Relaxed structures from a DFT study of Sn in place of Ti at the 180° domain wall on (100) in tetragonal BaTiO3

They can include metastable forms and reference structures, such as a clean host or a free molecule. Learned potentials proposed many of the starting structures, and made any amorphous part.

The defect with the wall at one place (Ba36O108SnTi35), relaxed in r2SCAN+rVV10:
180
Lattice="8.3186 0 0 0 7.8106 0 -0.0004 0 35.1627" pbc="T T T"
Ba 4.144 0.019 0.008
Ba 8.304 0.019 0.008
O 2.065 1.97 0.009
O 6.224 1.971 0.008
Ba 4.144 3.924 0.008
Ba 8.304 3.924 0.008
O 2.065 5.876 0.009
O 6.224 5.876 0.008
O 2.114 0.018 1.958
O 6.273 0.018 1.957
O 0.102 1.971 1.964
Ti 1.933 1.972 1.96
O 4.261 1.971 1.964
Ti 6.092 1.972 1.962
O 2.114 3.923 1.958
O 6.273 3.923 1.957
O 0.102 5.876 1.964
Ti 1.933 5.877 1.962
O 4.261 5.876 1.964
Ti 6.092 5.877 1.961
Ba 4.087 0.018 3.911
Ba 8.246 0.019 3.91
O 2.113 1.971 3.911
O 6.272 1.971 3.911
Ba 4.087 3.924 3.911
Ba 8.246 3.924 3.91
O 2.113 5.876 3.911
O 6.272 5.876 3.911
O 2.108 0.018 5.861
O 6.267 0.019 5.861
O 0.102 1.971 5.861
Ti 1.928 1.971 5.861
O 4.263 1.971 5.861
Ti 6.087 1.97 5.861
O 2.108 3.924 5.861
O 6.267 3.924 5.861
O 0.103 5.876 5.861
Ti 1.928 5.876 5.86
O 4.262 5.876 5.861
Ti 6.087 5.876 5.861
Ba 4.087 0.018 7.811
Ba 8.247 0.018 7.811
O 2.113 1.971 7.811
O 6.273 1.971 7.811
Ba 4.087 3.923 7.811
Ba 8.247 3.923 7.811
O 2.113 5.876 7.811
O 6.273 5.876 7.811
O 2.114 0.018 9.764
O 6.274 0.018 9.765
O 0.101 1.971 9.759
Ti 1.933 1.971 9.762
O 4.262 1.971 9.758
Ti 6.093 1.972 9.76
O 2.114 3.924 9.764
O 6.273 3.923 9.765
O 0.102 5.876 9.758
Ti 1.933 5.877 9.758
O 4.262 5.876 9.758
Ti 6.093 5.877 9.761
Ba 4.144 0.02 11.713
Ba 8.305 0.019 11.714
O 2.065 1.971 11.713
O 6.224 1.97 11.715
Ba 4.144 3.923 11.713
Ba 8.305 3.924 11.714
O 2.065 5.876 11.712
O 6.225 5.875 11.714
O 2.016 0.018 13.661
O 6.175 0.017 13.665
Ti 2.197 1.971 13.673
O 4.029 1.971 13.669
Ti 6.355 1.974 13.665
O 8.186 1.971 13.67
O 2.016 3.925 13.661
O 6.175 3.922 13.665
Ti 2.197 5.876 13.661
O 4.028 5.876 13.668
Ti 6.356 5.879 13.667
O 8.187 5.876 13.67
Ba 0.043 0.021 15.617
Ba 4.2 0.02 15.616
O 2.018 1.971 15.615
O 6.174 1.97 15.622
Ba 0.043 3.922 15.617
Ba 4.2 3.922 15.616
O 2.017 5.877 15.612
O 6.176 5.875 15.618
Ti 2.206 5.876 17.55
O 2.022 0.022 17.557
O 6.175 0.018 17.576
Ti 2.204 1.971 17.581
O 4.032 1.971 17.573
Ti 6.349 1.972 17.567
O 8.177 1.971 17.573
O 2.022 3.921 17.557
O 6.175 3.923 17.576
O 4.035 5.876 17.56
Ti 6.357 5.877 17.567
O 8.181 5.876 17.561
Ba 0.011 0.03 19.516
Ba 4.206 0.018 19.526
O 2.024 1.971 19.523
O 6.174 1.971 19.533
Ba 0.011 3.912 19.515
Ba 4.207 3.924 19.526
O 2.017 5.876 19.469
O 6.199 5.876 19.529
O 6.2 0.019 21.493
O 2.013 0.075 21.492
Ti 2.214 1.972 21.493
O 4.042 1.971 21.493
Ti 6.357 1.971 21.492
O 8.178 1.971 21.493
O 2.013 3.867 21.492
O 6.2 3.923 21.493
Sn 2.074 5.876 21.493
O 4.169 5.876 21.493
Ti 6.261 5.876 21.492
O 8.222 5.876 21.493
Ba 0.011 0.031 23.469
Ba 4.206 0.018 23.459
O 2.024 1.971 23.462
O 6.173 1.971 23.453
Ba 0.011 3.912 23.47
Ba 4.206 3.925 23.459
O 2.016 5.875 23.516
O 6.199 5.876 23.458
O 2.021 0.021 25.428
O 6.175 0.018 25.409
Ti 2.203 1.973 25.405
O 4.031 1.971 25.413
Ti 6.349 1.972 25.418
O 8.177 1.971 25.413
O 2.021 3.92 25.428
O 6.175 3.923 25.409
Ti 2.205 5.878 25.436
O 4.034 5.877 25.425
Ti 6.357 5.878 25.417
O 8.18 5.876 25.425
Ba 0.043 0.022 27.368
Ba 4.201 0.021 27.369
O 2.017 1.97 27.37
O 6.173 1.97 27.364
Ba 0.043 3.922 27.368
Ba 4.201 3.923 27.369
O 2.015 5.876 27.373
O 6.174 5.875 27.368
O 2.021 0.017 29.321
O 6.18 0.018 29.317
Ti 2.201 1.973 29.312
O 4.027 1.971 29.318
Ti 6.359 1.974 29.32
O 8.184 1.971 29.317
O 2.021 3.924 29.32
O 6.18 3.922 29.317
Ti 2.201 5.878 29.324
O 4.026 5.876 29.32
Ti 6.361 5.88 29.317
O 8.186 5.876 29.318
Ba 0.042 0.02 31.269
Ba 4.201 0.02 31.269
O 2.016 1.97 31.269
O 6.176 1.97 31.267
Ba 0.042 3.924 31.269
Ba 4.201 3.924 31.269
O 2.015 5.876 31.27
O 6.175 5.876 31.268
O 2.015 0.017 33.223
O 6.174 0.018 33.222
Ti 2.196 1.973 33.215
O 4.028 1.971 33.216
Ti 6.355 1.972 33.219
O 8.186 1.971 33.216
O 2.015 3.923 33.223
O 6.175 3.923 33.222
Ti 2.196 5.878 33.22
O 4.027 5.876 33.216
Ti 6.355 5.877 33.217
O 8.186 5.876 33.216

The defect with the wall at one place (Ba36O108SnTi35), relaxed in r2SCAN+rVV10:
180
Lattice="8.3186 0 0 0 7.8106 0 -0.0004 0 35.1627" pbc="T T T"
O 2.114 0.018 1.937
O 6.274 0.019 1.942
O 0.1 1.972 1.946
O 4.263 1.971 1.946
Ti 6.094 1.972 1.94
O 2.114 3.924 1.938
O 6.273 3.924 1.941
O 0.102 5.876 1.944
Ti 1.932 5.878 1.937
O 4.262 5.877 1.946
Ti 6.092 5.877 1.944
Ti 1.933 1.973 1.95
Ba 4.087 0.021 3.894
Ba 8.248 0.021 3.893
O 2.111 1.971 3.89
O 6.273 1.972 3.9
Ba 4.087 3.922 3.894
Ba 8.248 3.922 3.893
O 2.112 5.877 3.889
O 6.272 5.877 3.895
O 2.107 0.023 5.833
O 0.098 1.972 5.85
O 4.27 1.972 5.849
Ti 6.098 1.971 5.843
O 2.107 3.921 5.833
O 0.094 5.877 5.837
Ti 1.923 5.877 5.826
O 4.267 5.877 5.837
Ti 6.09 5.876 5.843
O 6.272 0.02 5.853
Ti 1.925 1.971 5.859
O 6.272 3.924 5.853
O 2.112 5.877 7.746
Ba 4.118 0.031 7.792
Ba 8.24 0.018 7.803
O 2.105 1.972 7.8
O 6.273 1.971 7.809
Ba 4.118 3.913 7.792
Ba 8.24 3.925 7.803
O 6.247 5.877 7.805
O 6.246 0.019 9.769
O 2.115 0.076 9.77
O 0.087 1.971 9.769
Ti 1.915 1.972 9.769
O 4.268 1.971 9.77
Ti 6.089 1.973 9.769
O 2.115 3.867 9.77
O 6.246 3.922 9.769
Sn 2.054 5.877 9.77
O 4.225 5.877 9.77
Ti 6.186 5.878 9.769
O 8.277 5.877 9.769
Ba 4.117 0.031 11.746
Ba 8.24 0.018 11.736
O 2.104 1.972 11.739
O 6.273 1.97 11.729
Ba 4.117 3.913 11.746
Ba 8.24 3.925 11.736
O 6.248 5.875 11.734
O 2.111 5.878 11.793
O 2.107 0.023 13.705
O 6.271 0.018 13.685
O 0.098 1.971 13.689
Ti 1.925 1.971 13.68
O 4.269 1.971 13.689
Ti 6.097 1.973 13.695
O 2.107 3.921 13.705
O 6.271 3.922 13.685
O 0.094 5.877 13.702
Ti 1.923 5.877 13.713
O 4.267 5.876 13.702
Ti 6.09 5.879 13.695
Ba 4.085 0.022 15.644
Ba 8.246 0.021 15.645
O 2.112 1.972 15.648
O 6.274 1.97 15.639
Ba 4.085 3.922 15.644
Ba 8.247 3.922 15.645
O 2.113 5.878 15.65
O 6.273 5.875 15.644
O 2.107 0.018 17.597
O 6.267 0.018 17.593
O 0.101 1.972 17.594
Ti 1.927 1.971 17.587
O 4.263 1.972 17.594
Ti 6.088 1.972 17.598
O 2.107 3.925 17.597
O 6.267 3.923 17.593
O 0.102 5.877 17.597
Ti 1.927 5.877 17.601
O 4.262 5.877 17.595
Ti 6.087 5.878 17.594
Ba 4.086 0.02 19.545
Ba 8.246 0.02 19.545
O 2.113 1.971 19.546
O 6.271 1.971 19.543
Ba 4.086 3.924 19.545
Ba 8.247 3.924 19.545
O 2.113 5.877 19.546
O 6.272 5.876 19.544
O 2.113 0.018 21.499
O 6.273 0.019 21.498
O 0.1 1.971 21.492
Ti 1.932 1.972 21.491
O 4.261 1.971 21.492
Ti 6.092 1.972 21.496
O 2.113 3.924 21.499
O 6.273 3.924 21.498
O 0.101 5.877 21.493
Ti 1.932 5.878 21.497
O 4.261 5.877 21.492
Ti 6.092 5.877 21.494
Ba 4.142 0.019 23.448
Ba 8.302 0.02 23.448
O 2.064 1.971 23.449
O 6.223 1.971 23.447
Ba 4.143 3.924 23.448
Ba 8.303 3.924 23.448
O 2.064 5.876 23.448
O 6.223 5.876 23.448
O 2.015 0.018 25.397
O 6.174 0.018 25.397
Ti 2.196 1.973 25.399
O 4.028 1.971 25.402
Ti 6.355 1.973 25.401
O 8.186 1.972 25.403
O 2.015 3.924 25.397
O 6.174 3.923 25.397
Ti 2.196 5.878 25.401
O 4.027 5.877 25.403
Ti 6.355 5.878 25.4
O 8.186 5.877 25.403
Ba 0.042 0.02 27.35
Ba 4.201 0.02 27.35
O 2.016 1.971 27.351
O 6.175 1.97 27.351
Ba 0.042 3.925 27.351
Ba 4.201 3.925 27.35
O 2.015 5.876 27.351
O 6.175 5.875 27.351
O 2.021 0.018 29.3
O 6.18 0.018 29.3
Ti 2.201 1.973 29.301
O 4.027 1.971 29.3
Ti 6.36 1.974 29.299
O 8.185 1.971 29.3
O 2.021 3.923 29.3
O 6.18 3.922 29.3
Ti 2.201 5.879 29.299
O 4.027 5.876 29.3
Ti 6.36 5.879 29.3
O 8.186 5.876 29.3
O 2.016 1.97 31.25
Ba 0.043 0.02 31.251
Ba 4.201 0.02 31.251
O 6.175 1.971 31.251
Ba 0.042 3.925 31.251
Ba 4.201 3.925 31.251
O 2.016 5.876 31.25
O 6.175 5.876 31.251
O 2.016 0.018 33.203
O 6.174 0.018 33.204
Ti 2.197 1.973 33.203
O 4.029 1.972 33.198
Ti 6.355 1.973 33.197
O 8.186 1.971 33.197
O 2.016 3.924 33.203
O 6.175 3.923 33.205
Ti 2.197 5.878 33.197
O 4.028 5.877 33.197
Ti 6.356 5.878 33.2
O 8.187 5.877 33.197
Ba 4.144 0.02 35.154
Ba 8.304 0.02 35.153
O 2.065 1.971 35.152
O 6.225 1.971 35.156
Ba 4.144 3.924 35.154
Ba 8.304 3.924 35.153
O 2.065 5.876 35.152
O 6.224 5.877 35.154

The defect with the wall at one place (Ba36O108SnTi35), relaxed in r2SCAN+rVV10:
180
Lattice="8.3186 0 0 0 7.8106 0 -0.0004 0 35.1627" pbc="T T T"
Ba 4.145 0.02 0.002
Ba 8.305 0.02 0.001
O 2.066 1.972 0.002
O 6.225 1.972 0.001
Ba 4.145 3.925 0.002
Ba 8.305 3.925 0.001
O 2.066 5.877 0.002
O 6.225 5.877 0.001
O 2.115 0.019 1.951
O 6.274 0.019 1.951
O 0.103 1.972 1.957
Ti 1.934 1.973 1.956
O 4.263 1.972 1.957
Ti 6.094 1.973 1.954
O 2.115 3.925 1.951
O 6.274 3.924 1.951
O 0.103 5.877 1.957
Ti 1.934 5.878 1.954
O 4.262 5.877 1.957
Ti 6.093 5.878 1.955
Ba 4.088 0.02 3.904
Ba 8.248 0.02 3.904
O 2.114 1.972 3.904
O 6.273 1.972 3.905
Ba 4.088 3.924 3.904
Ba 8.248 3.925 3.904
O 2.114 5.877 3.905
O 6.274 5.877 3.905
O 2.109 0.019 5.854
O 6.269 0.02 5.855
O 0.103 1.972 5.854
Ti 1.929 1.972 5.858
O 4.264 1.972 5.854
Ti 6.089 1.972 5.852
O 2.109 3.925 5.854
O 6.269 3.925 5.855
O 0.103 5.878 5.854
Ti 1.928 5.877 5.852
O 4.263 5.877 5.854
Ti 6.089 5.877 5.854
Ba 4.087 0.02 7.805
Ba 8.248 0.02 7.805
O 2.114 1.972 7.803
O 6.274 1.972 7.806
Ba 4.087 3.924 7.805
Ba 8.248 3.924 7.805
O 2.114 5.878 7.803
O 6.274 5.877 7.805
Ti 1.933 5.877 9.748
O 2.114 0.019 9.756
O 6.274 0.02 9.76
O 0.101 1.972 9.753
Ti 1.933 1.972 9.762
O 4.264 1.972 9.751
Ti 6.094 1.972 9.751
O 2.114 3.926 9.756
O 6.274 3.924 9.76
O 0.102 5.877 9.752
O 4.263 5.877 9.751
Ti 6.093 5.878 9.754
Ba 4.144 0.022 11.706
Ba 8.305 0.022 11.709
O 2.067 1.973 11.704
O 6.222 1.971 11.714
Ba 4.144 3.922 11.706
Ba 8.305 3.923 11.709
O 2.068 5.878 11.703
O 6.225 5.877 11.709
O 2.016 0.023 13.647
O 2.016 3.922 13.647
Ti 2.203 5.877 13.643
O 6.171 0.019 13.666
Ti 2.199 1.972 13.676
O 4.033 1.972 13.668
Ti 6.345 1.973 13.66
O 8.179 1.972 13.669
O 6.171 3.923 13.666
O 4.037 5.877 13.656
Ti 6.353 5.878 13.66
O 8.182 5.878 13.657
Ba 0.011 0.031 15.609
Ba 4.207 0.019 15.62
O 2.026 1.972 15.617
O 6.176 1.971 15.627
Ba 0.011 3.913 15.609
Ba 4.208 3.926 15.62
O 2.02 5.878 15.563
O 6.202 5.877 15.623
O 6.202 0.02 17.587
O 2.014 0.077 17.586
Ti 2.215 1.972 17.587
O 4.043 1.972 17.587
Ti 6.359 1.973 17.586
O 8.18 1.972 17.587
O 2.014 3.868 17.586
O 6.202 3.924 17.587
Sn 2.076 5.877 17.587
O 4.171 5.877 17.587
Ti 6.262 5.878 17.586
O 8.223 5.877 17.587
O 6.175 1.972 19.547
Ba 0.012 0.031 19.563
Ba 4.208 0.019 19.553
O 2.025 1.972 19.556
Ba 0.012 3.913 19.563
Ba 4.208 3.926 19.553
O 2.019 5.877 19.61
O 6.201 5.877 19.552
O 2.023 0.022 21.522
O 6.177 0.02 21.503
Ti 2.205 1.973 21.497
O 4.032 1.972 21.507
Ti 6.351 1.972 21.512
O 8.179 1.972 21.506
O 2.023 3.921 21.522
O 6.177 3.924 21.503
Ti 2.207 5.878 21.53
O 4.036 5.877 21.519
Ti 6.359 5.878 21.512
O 8.182 5.877 21.519
Ba 0.045 0.022 23.462
Ba 4.202 0.022 23.463
O 2.018 1.972 23.465
O 6.175 1.972 23.457
Ba 0.045 3.922 23.462
Ba 4.202 3.923 23.463
O 2.017 5.877 23.467
O 6.176 5.877 23.462
O 2.023 0.018 25.414
O 6.182 0.019 25.41
Ti 2.203 1.973 25.405
O 4.029 1.972 25.412
Ti 6.361 1.973 25.414
O 8.186 1.972 25.411
O 2.023 3.925 25.414
O 6.182 3.924 25.41
Ti 2.203 5.878 25.418
O 4.028 5.877 25.414
Ti 6.362 5.878 25.411
O 8.187 5.877 25.412
Ba 0.045 0.021 27.362
Ba 4.203 0.021 27.362
O 2.016 1.972 27.363
O 6.176 1.971 27.36
Ba 0.045 3.925 27.362
Ba 4.203 3.925 27.362
O 2.016 5.877 27.363
O 6.176 5.876 27.361
O 2.023 0.018 29.312
O 6.182 0.019 29.311
Ti 2.203 1.973 29.308
O 4.029 1.972 29.311
Ti 6.361 1.974 29.313
O 8.186 1.972 29.311
O 2.023 3.924 29.312
O 6.182 3.924 29.311
Ti 2.203 5.879 29.313
O 4.028 5.877 29.312
Ti 6.362 5.879 29.311
O 8.187 5.877 29.311
Ba 0.044 0.021 31.262
Ba 4.202 0.021 31.262
O 2.018 1.971 31.262
O 6.177 1.971 31.261
Ba 0.044 3.925 31.262
Ba 4.202 3.925 31.262
O 2.017 5.877 31.262
O 6.177 5.877 31.261
O 2.017 0.019 33.215
O 6.176 0.019 33.215
Ti 2.198 1.973 33.21
O 4.029 1.972 33.209
Ti 6.356 1.973 33.212
O 8.188 1.972 33.209
O 2.017 3.925 33.215
O 6.176 3.924 33.215
Ti 2.197 5.879 33.212
O 4.029 5.878 33.209
Ti 6.357 5.878 33.211
O 8.188 5.877 33.209

The defect with the wall at one place (Ba36O108SnTi35), relaxed in r2SCAN+rVV10:
180
Lattice="8.3186 0 0 0 7.8106 0 -0.0004 0 35.1627" pbc="T T T"
Ba 4.146 0.02 0.002
Ba 8.306 0.02 0.002
O 2.066 1.972 0.002
O 6.225 1.972 0.002
Ba 4.146 3.925 0.002
Ba 8.305 3.925 0.002
O 2.066 5.877 0.002
O 6.225 5.877 0.002
O 2.115 0.019 1.951
O 6.275 0.019 1.951
O 0.103 1.972 1.957
Ti 1.934 1.973 1.956
O 4.263 1.972 1.957
Ti 6.094 1.973 1.955
O 2.115 3.925 1.951
O 6.274 3.924 1.951
O 0.103 5.877 1.957
Ti 1.934 5.878 1.954
O 4.263 5.877 1.957
Ti 6.094 5.878 1.955
Ba 4.088 0.02 3.905
Ba 8.248 0.02 3.905
O 2.114 1.972 3.905
O 6.273 1.972 3.905
Ba 4.088 3.924 3.905
Ba 8.248 3.924 3.905
O 2.114 5.877 3.905
O 6.273 5.877 3.905
O 2.108 0.019 5.854
O 6.268 0.02 5.855
O 0.103 1.972 5.855
Ti 1.929 1.972 5.859
O 4.263 1.972 5.855
Ti 6.088 1.972 5.854
O 2.108 3.925 5.854
O 6.268 3.925 5.855
O 0.103 5.878 5.855
Ti 1.929 5.877 5.853
O 4.263 5.878 5.855
Ti 6.088 5.877 5.855
Ba 4.086 0.02 7.805
Ba 8.247 0.02 7.805
O 2.115 1.972 7.803
O 6.273 1.972 7.807
Ba 4.086 3.924 7.805
Ba 8.247 3.924 7.805
O 2.115 5.878 7.804
O 6.274 5.877 7.806
Ti 1.927 5.877 9.748
O 2.108 0.019 9.753
O 6.268 0.019 9.757
O 0.101 1.972 9.755
Ti 1.928 1.972 9.762
O 4.263 1.972 9.756
Ti 6.088 1.973 9.752
O 2.108 3.926 9.753
O 6.268 3.924 9.757
O 0.102 5.877 9.754
O 4.264 5.877 9.755
Ti 6.089 5.878 9.755
Ba 4.086 0.021 11.706
Ba 8.248 0.023 11.706
O 2.111 1.973 11.701
O 6.271 1.971 11.711
Ba 4.087 3.924 11.706
Ba 8.248 3.921 11.706
O 2.115 5.878 11.701
O 6.276 5.876 11.707
O 2.111 0.023 13.648
O 2.111 3.923 13.648
O 0.096 5.877 13.646
Ti 1.927 5.877 13.638
O 6.274 0.02 13.667
O 0.099 1.972 13.661
Ti 1.932 1.972 13.671
O 4.261 1.972 13.656
Ti 6.091 1.973 13.655
O 6.273 3.922 13.667
O 4.273 5.877 13.652
Ti 6.099 5.878 13.654
Ba 4.15 0.024 15.61
Ba 8.272 0.029 15.612
O 2.075 1.973 15.613
O 6.222 1.971 15.622
Ba 4.15 3.921 15.61
Ba 8.272 3.916 15.612
O 2.094 5.878 15.56
O 6.248 5.877 15.618
O 6.196 0.02 17.583
O 2.016 0.077 17.581
Ti 2.213 1.972 17.587
O 4.046 1.972 17.589
Ti 6.353 1.973 17.587
O 8.181 1.972 17.589
O 2.017 3.868 17.582
O 6.196 3.923 17.582
Sn 2.066 5.878 17.583
O 4.183 5.877 17.585
Ti 6.237 5.878 17.582
O 8.232 5.877 17.582
O 6.176 1.972 19.547
O 6.204 5.877 19.549
Ba 0.011 0.029 19.559
Ba 4.207 0.02 19.554
O 2.027 1.972 19.554
Ba 0.011 3.916 19.559
Ba 4.207 3.925 19.553
O 2.028 5.877 19.607
O 2.023 0.022 21.52
O 6.178 0.02 21.502
Ti 2.204 1.973 21.497
O 4.032 1.972 21.506
Ti 6.353 1.972 21.512
O 8.18 1.972 21.505
O 2.023 3.921 21.52
O 6.178 3.924 21.502
Ti 2.208 5.878 21.529
O 4.037 5.878 21.519
Ti 6.36 5.878 21.51
O 8.183 5.877 21.517
Ba 0.045 0.022 23.461
Ba 4.203 0.022 23.462
O 2.018 1.972 23.464
O 6.176 1.972 23.456
Ba 0.045 3.923 23.461
Ba 4.203 3.923 23.462
O 2.018 5.877 23.466
O 6.177 5.877 23.461
O 2.024 0.018 25.413
O 6.183 0.019 25.41
Ti 2.204 1.973 25.404
O 4.03 1.972 25.411
Ti 6.361 1.973 25.414
O 8.186 1.972 25.41
O 2.024 3.925 25.413
O 6.183 3.924 25.41
Ti 2.204 5.878 25.417
O 4.029 5.877 25.413
Ti 6.363 5.879 25.41
O 8.188 5.877 25.411
Ba 0.045 0.021 27.362
Ba 4.204 0.021 27.361
O 2.017 1.972 27.363
O 6.177 1.971 27.36
Ba 0.045 3.925 27.362
Ba 4.204 3.925 27.362
O 2.017 5.877 27.363
O 6.176 5.876 27.361
O 2.023 0.018 29.312
O 6.182 0.019 29.311
Ti 2.203 1.974 29.308
O 4.029 1.972 29.311
Ti 6.362 1.974 29.313
O 8.187 1.972 29.311
O 2.023 3.924 29.312
O 6.182 3.923 29.311
Ti 2.203 5.879 29.313
O 4.029 5.877 29.312
Ti 6.362 5.879 29.311
O 8.187 5.877 29.311
Ba 0.044 0.021 31.262
Ba 4.203 0.021 31.262
O 2.018 1.971 31.262
O 6.177 1.971 31.261
Ba 0.044 3.925 31.262
Ba 4.203 3.925 31.262
O 2.018 5.877 31.261
O 6.177 5.877 31.261
O 2.017 0.019 33.215
O 6.176 0.019 33.215
Ti 2.198 1.973 33.211
O 4.029 1.972 33.209
Ti 6.357 1.973 33.212
O 8.188 1.972 33.209
O 2.017 3.924 33.215
O 6.176 3.924 33.215
Ti 2.198 5.879 33.212
O 4.029 5.877 33.209
Ti 6.357 5.878 33.211
O 8.188 5.878 33.209

The defect with the wall at one place (Ba36O108SnTi35), relaxed in r2SCAN+rVV10:
180
Lattice="8.3186 0 0 0 7.8106 0 -0.0004 0 35.1627" pbc="T T T"
Ba 4.145 0.02 0.002
Ba 8.304 0.02 0.002
O 2.065 1.971 0.002
O 6.224 1.972 0.002
Ba 4.145 3.925 0.002
Ba 8.304 3.925 0.002
O 2.065 5.877 0.002
O 6.224 5.877 0.002
O 2.114 0.019 1.952
O 6.273 0.019 1.952
O 0.102 1.972 1.958
Ti 1.933 1.973 1.956
O 4.261 1.972 1.958
Ti 6.093 1.973 1.955
O 2.114 3.924 1.952
O 6.273 3.924 1.952
O 0.102 5.877 1.958
Ti 1.933 5.878 1.955
O 4.261 5.877 1.958
Ti 6.092 5.878 1.956
Ba 4.087 0.02 3.905
Ba 8.246 0.02 3.905
O 2.113 1.972 3.906
O 6.272 1.972 3.906
Ba 4.087 3.924 3.905
Ba 8.246 3.924 3.905
O 2.113 5.877 3.906
O 6.272 5.877 3.906
O 2.107 0.019 5.855
O 6.267 0.02 5.856
O 0.102 1.972 5.856
Ti 1.928 1.972 5.858
O 4.262 1.972 5.856
Ti 6.087 1.971 5.854
O 2.107 3.925 5.855
O 6.267 3.925 5.855
O 0.102 5.878 5.855
Ti 1.927 5.877 5.853
O 4.262 5.877 5.856
Ti 6.087 5.877 5.856
Ba 4.086 0.02 7.805
Ba 8.246 0.02 7.805
O 2.114 1.972 7.805
O 6.273 1.972 7.807
Ba 4.086 3.924 7.805
Ba 8.246 3.924 7.805
O 2.114 5.878 7.805
O 6.273 5.877 7.806
Ti 1.927 5.877 9.749
O 2.107 0.019 9.754
O 6.267 0.019 9.757
O 0.101 1.972 9.755
Ti 1.927 1.972 9.761
O 4.263 1.972 9.756
Ti 6.088 1.973 9.753
O 2.107 3.926 9.754
O 6.267 3.924 9.757
O 0.102 5.877 9.754
O 4.262 5.877 9.755
Ti 6.087 5.878 9.757
Ba 4.085 0.022 11.706
Ba 8.247 0.022 11.705
O 2.112 1.973 11.703
O 6.274 1.971 11.711
Ba 4.085 3.923 11.706
Ba 8.247 3.923 11.705
O 2.113 5.878 11.701
O 6.272 5.876 11.706
O 2.108 0.023 13.647
O 2.108 3.923 13.647
O 0.094 5.877 13.648
Ti 1.923 5.876 13.638
O 4.266 5.877 13.65
O 6.271 0.019 13.665
O 0.099 1.972 13.661
Ti 1.927 1.971 13.669
O 4.269 1.972 13.662
Ti 6.096 1.974 13.655
O 6.271 3.923 13.665
Ti 6.089 5.879 13.656
Ba 4.12 0.029 15.608
Ba 8.243 0.02 15.613
O 2.104 1.973 15.612
O 6.273 1.971 15.62
Ba 4.12 3.916 15.607
Ba 8.243 3.925 15.613
O 2.103 5.878 15.56
O 6.245 5.876 15.617
O 6.254 0.02 17.584
O 2.114 0.077 17.585
O 0.084 1.972 17.578
Ti 1.917 1.972 17.58
O 4.269 1.972 17.578
Ti 6.097 1.973 17.58
O 2.115 3.868 17.585
O 6.255 3.923 17.584
Sn 2.065 5.878 17.583
O 4.218 5.877 17.584
Ti 6.213 5.878 17.584
O 8.266 5.878 17.582
O 6.228 1.972 19.544
O 6.202 5.877 19.549
Ba 4.177 0.029 19.554
Ba 8.3 0.024 19.556
O 2.056 1.972 19.553
Ba 4.176 3.916 19.554
Ba 8.3 3.921 19.556
O 2.037 5.877 19.606
O 2.019 0.022 21.519
O 6.176 0.021 21.501
Ti 2.199 1.973 21.497
O 4.032 1.972 21.506
Ti 6.358 1.972 21.511
O 8.188 1.972 21.511
O 2.02 3.922 21.519
O 6.176 3.923 21.5
Ti 2.204 5.878 21.529
O 4.035 5.878 21.52
Ti 6.351 5.878 21.511
O 8.176 5.877 21.515
Ba 0.044 0.021 23.461
Ba 4.201 0.024 23.461
O 2.02 1.972 23.465
O 6.178 1.972 23.457
Ba 0.044 3.924 23.461
Ba 4.201 3.922 23.461
O 2.016 5.877 23.466
O 6.174 5.877 23.46
O 2.023 0.018 25.413
O 6.181 0.019 25.41
Ti 2.203 1.973 25.405
O 4.029 1.972 25.412
Ti 6.361 1.973 25.413
O 8.186 1.972 25.411
O 2.023 3.925 25.413
O 6.182 3.924 25.41
Ti 2.203 5.878 25.418
O 4.028 5.877 25.413
Ti 6.361 5.879 25.411
O 8.186 5.877 25.412
Ba 0.044 0.021 27.362
Ba 4.203 0.022 27.362
O 2.016 1.971 27.363
O 6.176 1.971 27.36
Ba 0.044 3.925 27.362
Ba 4.203 3.925 27.362
O 2.016 5.877 27.363
O 6.175 5.876 27.361
O 2.022 0.018 29.313
O 6.181 0.018 29.312
Ti 2.202 1.974 29.309
O 4.028 1.972 29.311
Ti 6.361 1.975 29.312
O 8.186 1.972 29.312
O 2.022 3.924 29.312
O 6.181 3.923 29.312
Ti 2.202 5.879 29.313
O 4.027 5.877 29.312
Ti 6.361 5.88 29.311
O 8.186 5.877 29.312
Ba 0.043 0.021 31.262
Ba 4.202 0.021 31.262
O 2.017 1.971 31.262
O 6.176 1.971 31.262
Ba 0.043 3.926 31.262
Ba 4.202 3.925 31.262
O 2.017 5.876 31.262
O 6.176 5.877 31.262
O 2.016 0.019 33.216
O 6.175 0.019 33.216
Ti 2.196 1.974 33.211
O 4.028 1.972 33.209
Ti 6.356 1.973 33.212
O 8.187 1.972 33.209
O 2.016 3.924 33.216
O 6.175 3.924 33.216
Ti 2.196 5.879 33.212
O 4.027 5.877 33.21
Ti 6.356 5.878 33.211
O 8.187 5.877 33.209
